Relaxed structures from a DFT study of interstitial O in amorphous In-Ga-Zn oxide (In:Ga:Zn = 3:1:1)

They can include metastable forms and reference structures, such as a clean host or a free molecule. Learned potentials proposed many of the starting structures, and made any amorphous part.

A periodic cell (Ga14In42O99Zn14, charge -2), relaxed in HSE06:
169
Lattice="12.9995 0 0 0 12.9995 0 0 0 12.9995" pbc="T T T"
O 2.546 2.436 0.016
O 5.377 8.423 0.13
O 12.642 2.314 0.233
O 4.974 5.554 0.238
In 0.916 3.994 0.355
In 1.624 11.335 0.513
O 9.784 2.724 0.591
In 9.02 4.735 0.66
O 8.62 9.515 0.736
O 8.739 12.575 0.697
Zn 3.958 1.316 0.809
O 8.157 6.824 0.875
In 12.692 8.889 0.851
In 5.771 3.822 0.951
O 11.305 10.833 1.127
O 3.533 10.422 1.182
Ga 5.194 11.299 1.184
Zn 6.92 8.62 1.336
O 2.438 4.86 1.398
O 0.233 6.951 1.419
O 10.897 7.952 1.569
In 11.393 2.435 1.839
O 4.811 12.938 1.829
O 0.935 12.988 1.808
Zn 4.888 6.684 1.85
O 3.06 7.75 1.917
O 7.456 4.245 2.034
O 12.492 4.45 2.014
Ga 1.8 6.401 2.128
O 0.817 10.181 2.104
O 6.439 10.43 2.193
O 4.621 2.599 2.281
Ga 11.59 6.242 2.257
Ga 8.99 0.057 2.391
In 9.951 9.729 2.404
O 9.947 5.346 2.475
O 10.784 0.511 2.6
In 12.268 11.933 2.658
O 6.346 7.532 2.877
O 7.69 1.19 3.02
In 8.25 6.552 2.991
In 2.688 9.609 3.067
In 3.197 3.91 3.194
O 4.718 5.291 3.217
In 5.539 1.027 3.496
O 9.006 11.463 3.495
O 1.613 2.598 3.648
In 1.817 0.482 3.681
In 7.938 3.202 3.657
O 9.094 8.368 3.729
O 11.389 2.856 3.847
O 1.578 5.64 3.797
In 0.125 3.992 4.044
O 11.8 6.793 4.038
O 11.541 10.271 3.991
In 7.092 10.877 4.093
O 2.394 11.454 4.15
Zn 5.813 8.267 4.541
O 4.235 9.49 4.529
O 3.665 0.861 4.636
O 7.58 5.284 4.605
O 1.425 8.731 4.608
O 0.052 12.661 4.582
O 5.822 12.318 4.691
O 6.164 2.799 4.754
In 5.488 5.074 5.125
In 10.684 8.219 5.113
Zn 10.307 11.349 5.107
Ga 10.599 1.927 5.186
In 0.517 6.867 5.151
O 8.953 2.671 5.349
In 0.695 10.588 5.338
O 3.559 4.079 5.455
O 6.91 9.492 5.537
In 4.005 11.683 5.527
O 10.317 0.169 5.862
O 5.067 7.054 5.915
O 0.213 4.787 5.995
Zn 8.806 5.056 6.08
In 3.299 8.425 6.092
In 3.317 2.142 6.257
O 9.362 7.01 6.306
O 9.868 9.853 6.291
O 11.989 2.225 6.383
Ga 6.942 2.318 6.372
O 2.015 6.893 6.611
Zn 8.221 8.65 6.576
O 2.435 10.278 6.644
In 12.722 0.277 6.655
O 1.823 0.691 6.723
O 12.179 7.772 6.695
O 12.394 11.2 6.871
O 7.427 0.743 7.168
O 5.181 2.095 7.209
O 7.486 3.901 7.193
Ga 12.117 3.906 7.167
O 10.407 4.632 7.195
In 2.83 5.041 7.238
Ga 9.2 0.409 7.359
O 4.476 11.892 7.55
O 4.865 5.174 7.769
O 2.39 3.133 8.028
In 10.38 6.816 8.113
In 10.845 10.435 8.129
In 5.553 7.074 8.15
In 0.53 7.309 8.23
O 7.442 7.764 8.188
O 3.94 8.411 8.265
O 9.835 1.75 8.434
In 5.517 0.477 8.536
O 9.45 11.969 8.457
Zn 5.801 3.716 8.577
In 3.159 10.505 8.572
In 9.108 3.644 8.687
O 12.725 0.614 8.777
In 1.887 1.016 8.783
O 12.531 3.764 8.942
O 9.836 8.77 8.887
O 1.949 5.916 8.987
O 11.989 6.686 9.42
O 1.314 8.829 9.398
O 1.826 11.88 9.419
Zn 11.562 1.964 9.472
O 9.519 5.552 9.564
Ga 8.194 8.7 9.63
Zn 2.827 7.618 9.736
O 3.73 0.666 9.778
O 7.4 3.939 9.811
O 5.613 2.271 9.887
In 1.444 4.1 9.933
O 6.683 12.378 9.863
O 11.816 10.648 9.995
Zn 0.018 12.096 9.986
O 6.642 9.462 10.198
In 8.747 12.714 10.285
O 5.782 6.421 10.435
O 4.109 10.571 10.523
O 1.522 2.041 10.59
O 10.549 3.133 10.697
In 11.427 5.084 10.721
Ga 5.877 11.006 10.733
O 3.471 4.329 10.771
Zn 0.009 9.185 10.78
In 7.843 5.654 10.861
Zn 3.111 12.176 10.884
In 3.794 2.322 11.111
Ga 6.861 2.682 11.219
O 8.251 7.676 11.198
O 10.629 0.316 11.278
O 8.227 1.481 11.281
O 9.017 10.961 11.401
Ga 4.354 5.723 11.536
O 3.265 7.206 11.502
Zn 6.199 8.063 11.498
O 0.338 4.811 11.564
Ga 9.911 1.908 11.949
In 11.059 11.281 12.026
O 11.52 8.982 12.078
O 0.131 12.145 12.059
O 7.416 4.195 12.334
O 10.256 5.79 12.309
In 1.03 1.038 12.485
O 5.421 2.309 12.526
O 1.368 9.429 12.466
O 6.206 11.257 12.57
O 2.829 12.8 12.624
In 9.735 7.813 12.756
In 3.31 8.665 12.935
Ga 8.037 11.106 12.984

A periodic cell (Ga14In42O98Zn14), relaxed in r2SCAN:
168
Lattice="12.9995 0 0 0 12.9995 0 0 0 12.9995" pbc="T T T"
O 5.023 5.556 0.13
O 5.388 8.413 0.082
O 2.413 2.447 0.164
O 12.496 2.36 0.163
In 0.831 4.037 0.38
In 1.677 11.339 0.43
In 9.016 4.665 0.623
O 9.755 2.669 0.675
O 8.641 9.503 0.71
O 8.934 12.498 0.691
O 8.129 6.763 0.754
In 12.707 8.886 0.833
Zn 3.776 1.19 0.927
In 5.555 3.852 1.113
O 3.565 10.432 1.093
O 11.346 10.788 1.101
Ga 5.249 11.267 1.152
Zn 6.941 8.612 1.283
O 2.435 4.873 1.364
O 0.237 6.929 1.419
O 10.897 7.914 1.549
Zn 4.894 6.728 1.721
O 0.966 0.036 1.751
O 4.86 12.9 1.814
In 11.398 2.423 1.912
O 7.412 4.145 1.938
O 3.089 7.751 1.854
O 0.859 10.208 2.042
O 12.478 4.415 2.063
Ga 1.823 6.416 2.123
O 6.454 10.378 2.188
O 4.456 2.502 2.308
Ga 11.589 6.222 2.252
Ga 9.049 0.019 2.398
O 9.935 5.318 2.41
In 9.966 9.72 2.396
O 10.839 0.492 2.639
In 12.322 11.9 2.634
O 6.345 7.487 2.823
In 8.265 6.541 2.929
O 7.725 1.135 3.02
O 4.758 5.165 2.985
In 2.738 9.637 3.007
In 3.072 3.91 3.216
In 5.546 0.993 3.499
O 9.042 11.427 3.5
In 7.987 3.164 3.593
In 1.795 0.494 3.701
O 9.108 8.332 3.713
O 1.506 2.615 3.796
O 1.593 5.612 3.799
O 11.213 2.935 3.915
O 11.607 10.237 3.986
O 11.795 6.645 4.059
In 7.106 10.864 4.095
O 2.375 11.455 4.108
In 12.995 4.04 4.165
O 7.636 5.22 4.531
Zn 5.831 8.245 4.489
O 1.501 8.723 4.506
O 4.272 9.487 4.5
O 3.669 0.859 4.634
O 0.036 12.67 4.576
O 6.152 2.801 4.7
O 5.821 12.298 4.71
In 5.523 5.061 4.93
In 0.558 6.928 5.104
In 10.692 8.145 5.121
Zn 10.368 11.31 5.109
Ga 10.521 1.916 5.254
In 0.643 10.507 5.322
O 8.849 2.661 5.421
O 3.598 4.132 5.431
O 6.885 9.46 5.533
In 3.969 11.666 5.504
O 10.251 0.139 5.847
O 5.125 6.975 5.862
O 0.121 4.836 6.129
Zn 8.785 4.933 6.084
In 3.318 8.435 6.066
In 3.296 2.181 6.213
Ga 6.952 2.349 6.323
O 9.347 6.92 6.268
O 9.858 9.803 6.259
O 11.903 2.223 6.452
O 12.343 8.074 6.516
Zn 8.232 8.633 6.517
O 2.009 6.937 6.602
O 2.421 10.292 6.627
In 12.748 0.292 6.656
O 1.853 0.699 6.721
O 12.365 11.226 6.842
O 7.352 0.695 7.042
O 7.365 3.937 7.244
In 2.747 5.088 7.2
Ga 9.099 0.232 7.308
O 5.158 2.161 7.261
Ga 11.996 3.908 7.278
O 10.225 4.458 7.36
O 4.467 11.869 7.538
O 2.347 3.167 8.003
O 4.67 5.291 8.009
In 5.62 7.108 8.111
In 10.887 10.364 8.093
In 9.919 6.675 8.238
In 0.309 7.294 8.187
O 7.545 7.782 8.191
O 3.961 8.428 8.231
In 5.591 0.405 8.361
O 9.331 11.776 8.389
Zn 5.622 3.759 8.46
O 9.599 1.468 8.618
In 3.153 10.49 8.581
O 12.758 0.627 8.785
In 1.945 1.11 8.778
In 8.798 3.392 8.834
O 9.895 8.73 8.942
O 12.445 3.643 9.045
O 1.754 5.928 8.952
O 11.723 6.461 9.23
O 1.239 8.802 9.325
O 1.97 12.03 9.434
Zn 11.44 1.805 9.539
O 8.969 5.345 9.532
Zn 2.751 7.56 9.596
Ga 8.229 8.882 9.623
O 6.793 2.868 9.669
O 3.992 0.985 9.79
In 1.389 4.109 9.914
Zn 0.12 12.083 9.942
O 6.69 12.519 9.869
O 6.59 9.551 10.046
O 11.869 10.678 9.964
In 8.81 12.78 10.193
O 5.853 6.45 10.419
O 4.133 10.674 10.538
O 1.533 2.046 10.639
O 10.328 3.066 10.675
O 3.477 4.334 10.704
In 11.37 4.927 10.669
Ga 5.915 11.099 10.707
Zn 0.047 9.216 10.772
Zn 3.316 12.388 10.822
In 7.8 5.837 11.124
O 10.72 0.351 11.221
O 8.244 7.873 11.2
In 3.588 2.391 11.342
O 9.034 10.972 11.31
Ga 4.382 5.745 11.436
O 3.304 7.234 11.363
Zn 6.145 8.203 11.39
Ga 6.895 2.519 11.464
O 8.209 1.287 11.561
O 0.281 4.827 11.56
O 11.545 8.964 12.035
In 11.082 11.274 11.988
O 0.157 12.12 12.031
Ga 9.921 1.832 12.056
O 10.113 5.774 12.133
O 7.506 4.122 12.181
O 1.372 9.42 12.402
In 0.91 1.032 12.549
O 5.354 2.345 12.494
O 6.276 11.265 12.546
O 2.85 12.901 12.571
In 9.767 7.837 12.713
In 3.314 8.666 12.84
Ga 8.109 11.112 12.931
